Relaxed structures: P63/mmc TiSe(10-10) on P4/mmm TiAl(101)

3 cells of TiSe(10-10) on 5 of TiAl(101), with [1-213] along [12-1]; the film is strained by +1.6% and −1.5% in the plane and +0.1% along its normal. The learned potential PET-MAD placed the film on the substrate, for up to three pairs of terminations. DFT then relaxed up to 6 Å on each side of the interface, with the rest of the substrate held and the rest of the film rigid, and the same atoms of each slab alone.

The interface (25 Al, 24 Se and 49 Ti atoms), relaxed in r2SCAN+rVV10:
98
Lattice="-5.6124 4.9365 0 -8.4186 -4.9365 0 0 0 35.84" pbc="T T F"
Al -7.017 -3.885 6.955
Al -9.824 1.052 6.955
Al -7.017 1.052 6.955
Al -4.211 1.052 6.955
Al -1.405 1.052 6.955
Ti -11.226 -1.431 7.077
Ti -8.42 -1.431 7.077
Ti -5.614 -1.431 7.077
Ti -2.808 -1.431 7.077
Ti -5.614 3.506 7.077
Al -9.821 -2.311 9.333
Al -7.015 -2.311 9.333
Al -4.208 -2.311 9.333
Al -7.015 2.625 9.333
Al -4.208 2.625 9.333
Ti -8.42 -4.78 9.357
Ti -11.226 0.156 9.357
Ti -8.42 0.156 9.357
Ti -5.614 0.156 9.357
Ti -2.807 0.156 9.357
Ti -8.419 -3.19 11.646
Ti -5.612 -3.19 11.646
Al -12.628 -0.722 11.646
Al -9.822 -0.722 11.646
Al -7.016 -0.722 11.646
Al -4.209 -0.722 11.646
Al -1.403 -0.722 11.646
Ti -8.419 1.746 11.646
Ti -5.612 1.746 11.646
Ti -2.806 1.746 11.646
Ti -8.405 -1.607 13.869
Ti -2.795 -1.639 13.949
Al -9.834 0.822 13.895
Al -1.395 0.837 13.945
Al -7.052 -4.071 13.97
Ti -11.264 -1.647 13.952
Ti -5.629 -1.583 13.957
Al -6.975 0.873 13.973
Al -4.218 0.857 13.99
Ti -5.623 3.331 14.045
Al -9.783 -2.389 16.016
Al -9.859 2.352 16.027
Ti -8.364 -0.011 16.143
Ti -11.293 0.016 16.155
Ti -2.807 -0.032 16.203
Al -7.023 -2.462 16.323
Ti -8.441 -4.88 16.432
Ti -5.595 -0.075 16.424
Al -6.984 2.433 16.437
Al -4.266 2.511 16.464
Se -1.924 1.478 18.136
Se -3.711 -1.5 18.159
Se -9.828 -0.049 18.177
Ti -5.691 -3.063 18.696
Ti -8.349 -1.944 18.765
Ti -1.369 -0.8 18.936
Ti -4.275 0.801 18.89
Ti -11.911 -1.329 19.025
Ti -7.734 1.281 18.961
Se -7.606 -4.225 19.941
Se -6.436 -0.763 19.949
Se -5.633 2.449 20.03
Se -10.184 -1.686 20.957
Se -2.821 -0.018 20.987
Se -9.463 1.622 20.951
Ti -8.134 -0.346 21.91
Ti -11.528 0.273 21.898
Ti -3.926 2.112 21.903
Ti -7.322 2.785 21.902
Ti -9.119 -3.761 22.018
Ti -4.925 -1.23 22.033
Se -7.019 -2.499 22.933
Se -6.057 0.823 22.958
Se -5.186 4.062 22.959
Se -3.282 -1.673 23.953
Se -9.83 -0.028 23.953
Se -2.347 1.618 23.953
Ti -5.345 -2.914 24.965
Ti -8.702 -2.078 24.964
Ti -11.893 -1.269 24.965
Ti -1.219 -0.433 24.964
Ti -4.41 0.377 24.965
Ti -7.767 1.213 24.964
Se -7.493 -4.141 25.758
Se -6.557 -0.85 25.758
Se -5.622 2.441 25.758
Se -10.299 -1.669 27.084
Se -2.816 -0.023 27.084
Se -9.364 1.622 27.084
Ti -8.935 -3.779 27.672
Ti -5.111 -1.205 27.67
Ti -7.999 -0.488 27.672
Ti -11.659 0.441 27.67
Ti -4.176 2.086 27.67
Ti -7.064 2.803 27.672
Se -7.025 -2.492 28.957
Se -6.09 0.799 28.957
Se -5.154 4.09 28.957

The strained slab of P63/mmc TiSe(10-10) alone (24 Se and 24 Ti atoms), relaxed in r2SCAN+rVV10:
48
Lattice="-5.6124 4.9365 0 -8.4186 -4.9365 0 0 0 25.6" pbc="T T F"
Se -3.286 -1.674 7.284
Se -9.834 -0.028 7.284
Se -2.351 1.617 7.284
Ti -5.233 -2.954 8.538
Ti -8.821 -2.039 8.537
Ti -11.781 -1.308 8.538
Ti -1.338 -0.394 8.537
Ti -4.297 0.337 8.538
Ti -7.885 1.252 8.537
Se -7.495 -4.142 9.127
Se -6.56 -0.851 9.127
Se -5.624 2.44 9.127
Se -10.301 -1.677 10.438
Se -2.818 -0.031 10.438
Se -9.365 1.614 10.438
Ti -9.093 -3.75 11.203
Ti -4.962 -1.25 11.201
Ti -8.158 -0.459 11.203
Ti -11.51 0.396 11.201
Ti -4.027 2.041 11.201
Ti -7.222 2.832 11.203
Se -7.027 -2.5 12.255
Se -6.091 0.791 12.255
Se -5.156 4.082 12.255
Se -3.285 -1.677 13.303
Se -9.833 -0.032 13.303
Se -2.35 1.614 13.303
Ti -5.349 -2.918 14.315
Ti -8.706 -2.083 14.313
Ti -11.897 -1.273 14.315
Ti -1.223 -0.437 14.313
Ti -4.413 0.373 14.315
Ti -7.77 1.208 14.313
Se -7.496 -4.146 15.108
Se -6.561 -0.855 15.108
Se -5.625 2.436 15.108
Se -10.302 -1.673 16.434
Se -2.819 -0.028 16.434
Se -9.367 1.618 16.434
Ti -8.938 -3.783 17.021
Ti -5.115 -1.209 17.02
Ti -8.003 -0.492 17.021
Ti -11.663 0.436 17.02
Ti -4.18 2.082 17.02
Ti -7.067 2.799 17.021
Se -7.029 -2.496 18.307
Se -6.093 0.795 18.307
Se -5.158 4.086 18.307
